Relaxed surfaces of Fe2Mo3O12 (Pbcn)

Miller indices refer to the conventional cell with roughly a = 12.8 Å, b = 9.3 Å, c = 9.4 Å. A slab's termination, or an adsorbate's site, needn't be the most stable one. Unless it was free, the lattice is the bulk crystal's, which may come from another functional.

A (100) slab with NH3 added as an adsorbate (Fe8H3Mo12NO48), relaxed in r2SCAN with the first 34 atoms held:
72
Lattice="9.3038 0 0 0 9.3699 0 0 0 27.1891" pbc="T T F"
O 3.114 0.312 5.967
O 6.215 5.003 5.98
O 3.474 2.965 6.968
O 5.831 7.653 6.977
O 5.605 0.965 7.224
Mo 3.821 1.214 7.204
O 3.705 5.644 7.207
Mo 5.488 5.901 7.207
O 0.894 3.112 7.759
Fe 2.457 4.346 7.799
O 8.417 7.797 7.751
Fe 6.852 9.031 7.804
O 8.19 1.077 8.021
O 1.122 5.762 8.022
O 3.14 0.7 8.778
O 6.152 5.386 8.789
Mo 9.115 2.301 8.89
Mo 0.191 6.985 8.886
O 8.028 3.469 9.641
O 2.925 4.097 9.63
O 1.274 8.154 9.643
O 6.398 8.782 9.637
O 0.79 1.527 10.141
O 8.511 6.212 10.134
Fe 2.316 0.258 10.473
Fe 6.988 4.945 10.476
O 5.463 3.703 10.936
O 3.845 8.386 10.916
Mo 3.723 3.504 11.111
Mo 5.584 8.19 11.111
O 3.334 1.802 11.337
O 5.975 6.489 11.346
O 3.145 4.456 12.469
O 6.143 9.147 12.473
O 7.877 4.408 12.156
O 1.59 9.106 12.246
O 1.321 6.506 13.53
O 7.843 1.908 13.611
Mo 0.962 8.226 13.627
Mo 8.282 3.624 13.67
O 8.53 8.465 13.686
O 0.719 3.813 13.976
Fe 6.963 0.205 14.241
Fe 2.364 4.901 14.263
O 3.883 6.202 14.51
O 5.294 1.199 14.696
O 7.291 4.432 14.893
O 6.128 7.902 14.933
O 3.514 3.428 14.968
O 1.674 8.902 15.123
Mo 4.885 6.967 15.741
Mo 4.476 2.248 15.854
O 7.723 0.493 16.018
O 1.825 5.272 16.105
O 3.891 8.032 16.737
O 5.712 3.025 16.841
O 5.627 5.761 16.809
O 3.408 1.277 16.883
O 8.557 3.14 16.909
Fe 7.128 4.513 16.874
Fe 2.23 9.085 16.929
O 8.43 5.946 17.065
Mo 8.484 1.407 17.35
Mo 0.873 5.907 17.475
O 0.848 0.815 17.634
O 1.45 7.573 17.818
O 7.566 1.267 18.778
O 1.065 4.949 18.867
N 7.044 4.301 19.014
H 6.894 3.32 19.243
H 7.932 4.582 19.422
H 6.303 4.852 19.431
